Relaxed structures from a DFT study of (2,4-dimethylpentadienyl)(ethylcyclopentadienyl)ruthenium adsorbed on bare β-Mo2N(001)

They can include metastable forms and reference structures, such as a clean host or a free molecule. Learned potentials proposed many of the starting structures, and made any amorphous part.

A slab (C14H20Mo64N32Ru), relaxed in r2SCAN+rVV10 with the first 48 atoms held:
131
Lattice="12.0144 0 0 0 12.0144 0 0 0 30" pbc="T T F"
Mo 3.004 0 5
Mo 9.011 0 5
Mo 0 3.004 5
Mo 6.007 3.004 5
Mo 3.004 6.007 5
Mo 9.011 6.007 5
Mo 0 9.011 5
Mo 6.007 9.011 5
N 4.505 1.502 5.111
N 10.513 1.502 5.111
N 1.502 4.505 5.111
N 7.509 4.505 5.111
N 4.505 7.509 5.111
N 10.513 7.509 5.111
N 1.502 10.513 5.111
N 7.509 10.513 5.111
Mo 0 0 5.221
Mo 6.007 0 5.221
Mo 3.004 3.004 5.221
Mo 9.011 3.004 5.221
Mo 0 6.007 5.221
Mo 6.007 6.007 5.221
Mo 3.004 9.011 5.221
Mo 9.011 9.011 5.221
Mo 1.502 1.502 6.975
Mo 7.509 1.502 6.975
Mo 4.505 4.505 6.975
Mo 10.513 4.505 6.975
Mo 1.502 7.509 6.975
Mo 7.509 7.509 6.975
Mo 4.505 10.513 6.975
Mo 10.513 10.513 6.975
N 3.004 0 7.085
N 9.011 0 7.085
N 0 3.004 7.085
N 6.007 3.004 7.085
N 3.004 6.007 7.085
N 9.011 6.007 7.085
N 0 9.011 7.085
N 6.007 9.011 7.085
Mo 4.505 1.502 7.196
Mo 10.513 1.502 7.196
Mo 1.502 4.505 7.196
Mo 7.509 4.505 7.196
Mo 4.505 7.509 7.196
Mo 10.513 7.509 7.196
Mo 1.502 10.513 7.196
Mo 7.509 10.513 7.196
N 4.511 10.505 9.027
Mo 12.004 12 8.984
N 1.486 1.492 9.117
N 7.501 1.496 9.061
N 4.503 4.499 9.089
N 10.517 4.522 9.073
N 1.509 7.526 9.066
N 7.513 7.502 9.053
Mo 3.029 8.988 9.123
Mo 9.022 9.004 9.051
N 10.524 10.51 9.139
Mo 2.974 2.99 9.209
Mo 8.997 3.016 9.162
Mo 0.006 6.032 9.194
Mo 6.027 6.003 9.179
Mo 5.997 11.979 9.192
Mo 3.006 0.01 9.263
Mo 9.034 0.022 9.3
Mo 0 3.025 9.304
Mo 6.042 3.041 9.287
Mo 3.004 6.003 9.297
Mo 9.018 6.018 9.295
Mo 5.983 8.976 9.262
Mo 11.973 8.989 9.321
N 0.037 0.031 11.035
Mo 4.483 1.464 10.98
Mo 10.538 1.535 10.97
Mo 7.516 1.552 11.033
Mo 1.491 4.526 10.964
Mo 7.499 4.512 10.964
Mo 10.503 4.517 11.049
Mo 4.516 7.483 10.963
Mo 7.407 7.489 11.041
Mo 10.523 7.517 10.953
Mo 7.562 10.524 10.972
Mo 4.461 10.56 11.048
Mo 4.519 4.551 11.073
Mo 1.444 7.446 11.055
N 9.012 8.916 11.122
Mo 1.602 10.592 11.1
Mo 1.724 1.499 11.196
N 3.035 8.885 11.227
N 6.047 0.012 11.323
N 8.989 3.047 11.333
Mo 10.326 10.636 11.32
N 3.039 3.149 11.375
N 6.015 5.987 11.406
N 11.981 5.981 11.406
C 3.125 11.228 12.738
C 3.123 0.702 12.764
H 4.1 1.217 13.024
H 7.852 10.127 13.045
C 8.699 10.864 13.013
Ru 11.942 0.068 13.055
H 9.382 1.363 13.127
H 4.086 10.704 13.057
H 9.354 8.236 13.409
H 8.372 11.839 13.36
H 1.537 8.646 13.503
C 10.362 1.476 13.594
C 1.993 10.768 13.575
C 2.017 1.113 13.664
C 9.869 10.339 13.674
H 10.598 2.524 13.776
H 3.969 8.723 14.035
H 2.002 2.083 14.143
H 10.978 8.519 14.071
C 9.945 8.876 14.068
C 1.906 9.398 14.214
C 1.528 11.93 14.321
C 10.671 11.19 14.539
C 10.718 0.601 14.686
C 3.222 8.907 14.812
H 1.143 9.452 14.997
H 9.549 8.747 15.085
H 3.072 7.97 15.35
H 11.174 10.652 15.343
H 1.301 11.872 15.38
H 3.636 9.641 15.509
H 11.842 2.066 15.799
C 11.185 1.212 15.978
H 10.322 1.577 16.542
H 11.705 0.494 16.613

The free adsorbate (C14H20Ru), relaxed in r2SCAN+rVV10:
35
C14H20Ru
Ru -0.232 0.662 -0.426
C 1.506 -0.126 -1.551
C 1.589 -0.655 -0.229
C 1.667 -2.1 0.141
C 3.115 -2.596 0.191
C 1.692 0.457 0.662
C 1.676 1.659 -0.109
C 1.564 1.296 -1.493
H 1.394 -0.714 -2.45
H 1.19 -2.255 1.113
H 1.102 -2.693 -0.583
H 3.692 -2.031 0.925
H 3.6 -2.471 -0.778
H 3.159 -3.652 0.461
H 1.785 0.392 1.736
H 1.759 2.664 0.276
H 1.548 1.97 -2.334
C -1.838 -0.212 -1.583
C -1.973 -0.601 -0.214
C -1.959 -2.054 0.176
C -1.988 0.368 0.834
C -1.702 1.76 0.696
C -1.401 2.545 1.944
C -1.561 2.355 -0.595
H -1.601 -1.026 -2.263
H -2.483 0.533 -2.026
H -1.528 -2.212 1.166
H -1.39 -2.639 -0.548
H -2.979 -2.45 0.181
H -1.981 -0.024 1.848
H -1.019 1.912 2.746
H -2.307 3.042 2.304
H -0.666 3.324 1.735
H -2.313 2.226 -1.36
H -1.116 3.347 -0.595

A slab (C14H20Mo64N32Ru), relaxed in rev-vdW-DF2 with the first 48 atoms held:
131
Lattice="12.0456 0 0 0 12.0456 0 0 0 30.078" pbc="T T F"
Mo 3.012 0 5.013
Mo 9.034 0 5.013
Mo 0 3.012 5.013
Mo 6.023 3.012 5.013
Mo 3.012 6.023 5.013
Mo 9.034 6.023 5.013
Mo 0 9.034 5.013
Mo 6.023 9.034 5.013
N 4.517 1.506 5.124
N 10.54 1.506 5.124
N 1.506 4.517 5.124
N 7.529 4.517 5.124
N 4.517 7.529 5.124
N 10.54 7.529 5.124
N 1.506 10.54 5.124
N 7.529 10.54 5.124
Mo 0 0 5.235
Mo 6.023 0 5.235
Mo 3.012 3.012 5.235
Mo 9.034 3.012 5.235
Mo 0 6.023 5.235
Mo 6.023 6.023 5.235
Mo 3.012 9.034 5.235
Mo 9.034 9.034 5.235
Mo 1.506 1.506 6.993
Mo 7.529 1.506 6.993
Mo 4.517 4.517 6.993
Mo 10.54 4.517 6.993
Mo 1.506 7.529 6.993
Mo 7.529 7.529 6.993
Mo 4.517 10.54 6.993
Mo 10.54 10.54 6.993
N 3.012 0 7.103
N 9.034 0 7.103
N 0 3.012 7.103
N 6.023 3.012 7.103
N 3.012 6.023 7.103
N 9.034 6.023 7.103
N 0 9.034 7.103
N 6.023 9.034 7.103
Mo 4.517 1.506 7.215
Mo 10.54 1.506 7.215
Mo 1.506 4.517 7.215
Mo 7.529 4.517 7.215
Mo 4.517 7.529 7.215
Mo 10.54 7.529 7.215
Mo 1.506 10.54 7.215
Mo 7.529 10.54 7.215
Mo 12.04 12.032 9.02
N 1.494 1.499 9.133
N 7.523 1.5 9.085
N 4.515 4.511 9.109
N 10.543 4.529 9.097
N 1.511 7.541 9.096
N 7.528 7.52 9.08
Mo 9.042 9.031 9.105
N 4.523 10.534 9.053
Mo 2.986 3 9.227
Mo 9.021 3.024 9.183
Mo 0.004 6.041 9.213
Mo 6.036 6.017 9.197
Mo 3.035 9.016 9.161
N 10.552 10.54 9.161
Mo 6.014 12.017 9.21
Mo 3.015 0.011 9.283
Mo 9.051 0.015 9.318
Mo 0.003 3.029 9.32
Mo 6.054 3.044 9.304
Mo 3.015 6.023 9.318
Mo 9.04 6.032 9.314
Mo 6 9.002 9.284
Mo 12.009 9.021 9.334
Mo 4.493 1.472 11.019
Mo 10.571 1.546 11.005
Mo 1.496 4.543 11.004
Mo 7.523 4.524 11.002
Mo 4.534 7.504 11.005
Mo 10.556 7.535 10.99
Mo 7.571 10.554 11.013
N 0.036 0.026 11.069
Mo 7.535 1.549 11.064
Mo 10.541 4.53 11.081
Mo 4.54 4.56 11.102
Mo 1.454 7.477 11.088
Mo 7.445 7.506 11.074
Mo 4.463 10.571 11.083
Mo 1.712 1.496 11.223
N 9.03 8.938 11.185
Mo 1.601 10.614 11.166
N 6.052 0.008 11.338
N 9.016 3.053 11.349
N 3.041 8.913 11.268
Mo 10.342 10.642 11.341
N 3.042 3.15 11.384
N 6.035 6.005 11.421
N 12.018 6.007 11.424
C 3.139 0.716 12.794
C 3.145 11.269 12.786
Ru 11.947 0.08 13.081
H 4.119 1.247 13.059
H 7.855 10.178 13.098
H 4.12 10.735 13.09
C 8.716 10.912 13.052
H 9.389 1.391 13.182
H 8.393 11.903 13.384
H 9.336 8.278 13.485
H 2.224 8.651 13.628
C 2.036 10.808 13.643
C 2.022 1.133 13.68
C 10.376 1.502 13.655
C 9.879 10.387 13.734
H 10.621 2.557 13.83
H 10.973 8.545 14.144
C 9.939 8.923 14.139
H 1.997 2.115 14.153
C 2.031 9.466 14.343
C 1.524 11.982 14.344
C 10.69 11.239 14.593
C 10.74 0.624 14.744
H 1.027 9.286 14.759
H 4.097 9.509 15.068
H 9.54 8.811 15.166
H 11.206 10.694 15.396
H 1.29 11.949 15.411
C 3.077 9.396 15.467
H 11.865 2.105 15.857
C 11.219 1.232 16.038
H 3.028 8.425 15.982
H 2.917 10.187 16.215
H 10.351 1.583 16.621
H 11.761 0.512 16.667

A slab (C14H20Mo64N32Ru), relaxed in vdW-DF2 with the first 48 atoms held:
131
Lattice="12.3616 0 0 0 12.3616 0 0 0 30.867" pbc="T T F"
Mo 3.091 0 5.144
Mo 9.271 0 5.144
Mo 0 3.091 5.144
Mo 6.181 3.091 5.144
Mo 3.091 6.181 5.144
Mo 9.271 6.181 5.144
Mo 0 9.271 5.144
Mo 6.181 9.271 5.144
N 4.635 1.545 5.259
N 10.817 1.545 5.259
N 1.545 4.635 5.259
N 7.726 4.635 5.259
N 4.635 7.726 5.259
N 10.817 7.726 5.259
N 1.545 10.817 5.259
N 7.726 10.817 5.259
Mo 0 0 5.372
Mo 6.181 0 5.372
Mo 3.091 3.091 5.372
Mo 9.271 3.091 5.372
Mo 0 6.181 5.372
Mo 6.181 6.181 5.372
Mo 3.091 9.271 5.372
Mo 9.271 9.271 5.372
Mo 1.545 1.545 7.177
Mo 7.726 1.545 7.177
Mo 4.635 4.635 7.177
Mo 10.817 4.635 7.177
Mo 1.545 7.726 7.177
Mo 7.726 7.726 7.177
Mo 4.635 10.817 7.177
Mo 10.817 10.817 7.177
N 3.091 0 7.29
N 9.271 0 7.29
N 0 3.091 7.29
N 6.181 3.091 7.29
N 3.091 6.181 7.29
N 9.271 6.181 7.29
N 0 9.271 7.29
N 6.181 9.271 7.29
Mo 4.635 1.545 7.404
Mo 10.817 1.545 7.404
Mo 1.545 4.635 7.404
Mo 7.726 4.635 7.404
Mo 4.635 7.726 7.404
Mo 10.817 7.726 7.404
Mo 1.545 10.817 7.404
Mo 7.726 10.817 7.404
N 7.728 1.538 9.331
N 1.539 1.556 9.35
N 7.719 7.719 9.332
N 4.66 10.821 9.303
Mo 9.245 3.109 9.418
N 4.637 4.629 9.366
N 10.817 4.643 9.351
Mo 6.197 6.167 9.438
N 1.548 7.752 9.357
Mo 3.095 9.282 9.447
Mo 9.261 9.252 9.37
N 10.829 10.815 9.372
Mo 6.186 12.347 9.437
Mo -0.001 12.36 9.365
Mo 3.085 3.074 9.485
Mo -0.001 6.192 9.453
Mo 3.083 0.01 9.551
Mo 9.292 0.006 9.602
Mo 0.042 3.106 9.587
Mo 6.224 3.126 9.599
Mo 3.1 6.195 9.601
Mo 9.268 6.169 9.605
Mo 6.157 9.256 9.608
Mo 12.314 9.257 9.643
Mo 4.654 1.515 11.316
Mo 10.84 1.538 11.32
Mo 7.739 4.62 11.313
Mo 1.539 4.667 11.301
Mo 4.648 7.705 11.302
Mo 10.829 7.7 11.296
Mo 7.786 1.593 11.372
Mo 10.862 4.584 11.388
Mo 4.695 4.716 11.41
Mo 1.496 7.676 11.4
Mo 7.676 7.688 11.385
Mo 4.456 10.837 11.381
Mo 7.639 10.779 11.41
Mo 1.611 10.909 11.387
N 0.239 0.186 11.5
Mo 1.83 1.651 11.493
Mo 10.546 10.726 11.514
N 6.187 0.004 11.588
N 3.09 9.123 11.629
N 9.221 9.151 11.611
N 9.285 3.109 11.687
N 3.204 3.305 11.704
N 6.229 6.178 11.722
N 12.327 6.156 11.722
Ru 11.354 12.13 13.237
C 3.228 0.767 13.327
C 3.186 11.649 13.361
H 4.19 1.301 13.487
H 4.119 11.07 13.542
H 8.72 0.539 13.764
H 8.019 7.923 13.8
C 7.369 10.656 13.778
H 6.404 10.151 13.857
C 2.037 1.236 14.002
H 7.251 11.704 14.043
H 2.123 9.097 14.133
C 2.009 11.254 14.112
C 9.623 0.588 14.358
H 1.879 2.243 14.358
C 1.323 0.086 14.482
C 8.4 9.946 14.535
H 9.849 1.589 14.718
C 8.146 8.466 14.757
C 1.808 9.911 14.791
H 0.744 9.757 14.996
C 9.549 10.478 15.086
C 10.055 11.847 15.152
H 0.577 0.132 15.259
H 8.962 7.972 15.286
H 7.214 8.306 15.31
H 10.162 9.776 15.649
H 3.684 9.923 15.93
C 2.612 9.815 16.115
H 11.284 0.772 16.433
C 10.801 12.154 16.456
H 2.445 8.847 16.593
H 11.554 11.396 16.691
H 2.31 10.6 16.813
H 10.085 12.162 17.286
